Relaxed point defects in CdHgTe2 (I-42d)

Each is one defect in a periodic cell, named by the atoms that it adds and removes. Nearby atoms may have rearranged, and its site needn't be the most stable one. Unless it was free, the lattice is the bulk crystal's, which may come from another functional.

One Hg vacancy (Cd16Hg15Te32), relaxed in r2SCAN+rVV10:
63
Lattice="-13.0349 0 0 0 -13.0349 0 19.5524 19.5524 13.0563" pbc="T T T"
Hg -9.811 -9.803 0.019
Cd 0 -6.517 0
Hg -3.224 -3.232 0.019
Cd -6.517 0 0
Cd 0 0 0.048
Te -1.611 -8.171 1.649
Te -8.145 -8.138 1.621
Te -4.89 -4.897 1.621
Te 1.611 -4.864 1.649
Te -8.163 -1.622 1.642
Te -4.872 1.622 1.642
Te -1.636 -1.611 1.688
Te 1.636 1.611 1.688
Hg -3.238 -6.506 3.276
Hg 3.238 -6.529 3.276
Cd -6.505 -3.251 3.264
Cd -6.53 3.251 3.264
Cd 0.083 -3.173 3.355
Hg 3.155 -0.174 3.391
Hg -3.155 0.174 3.391
Cd -0.083 3.173 3.355
Te -1.624 -4.86 4.909
Te 4.872 -4.867 4.901
Te -4.86 -1.62 4.879
Te 4.86 1.62 4.879
Te -4.872 4.867 4.901
Te 1.624 4.86 4.909
Te 1.43 -1.467 5.113
Te -1.43 1.467 5.113
Cd 3.172 -3.197 6.457
Hg 6.517 0 6.507
Cd -3.172 3.197 6.457
Hg 0 6.517 6.549
Hg 6.517 6.517 6.528
Cd 3.197 3.172 6.599
Cd 9.837 9.863 6.599
Te 1.467 1.43 7.943
Te 11.567 11.605 7.943
Te 8.175 1.624 8.147
Te 4.86 11.411 8.147
Te 4.867 4.872 8.155
Te 11.415 4.86 8.177
Te 1.62 8.175 8.177
Te 8.168 8.163 8.155
Hg 13.209 3.155 9.665
Hg 12.861 9.88 9.665
Cd 9.862 12.952 9.701
Cd 3.173 13.118 9.701
Hg 6.529 3.238 9.78
Cd 3.251 6.53 9.793
Cd 9.784 6.505 9.793
Hg 6.506 9.797 9.78
Te 8.138 4.89 11.435
Te 14.657 4.872 11.414
Te 4.897 8.145 11.435
Te 11.412 8.163 11.414
Te 8.171 11.424 11.407
Te 14.646 11.399 11.368
Te 4.864 14.646 11.407
Te 11.423 14.671 11.368
Hg 16.266 9.811 13.037
Cd 13.035 13.035 13.009
Hg 9.803 16.259 13.037
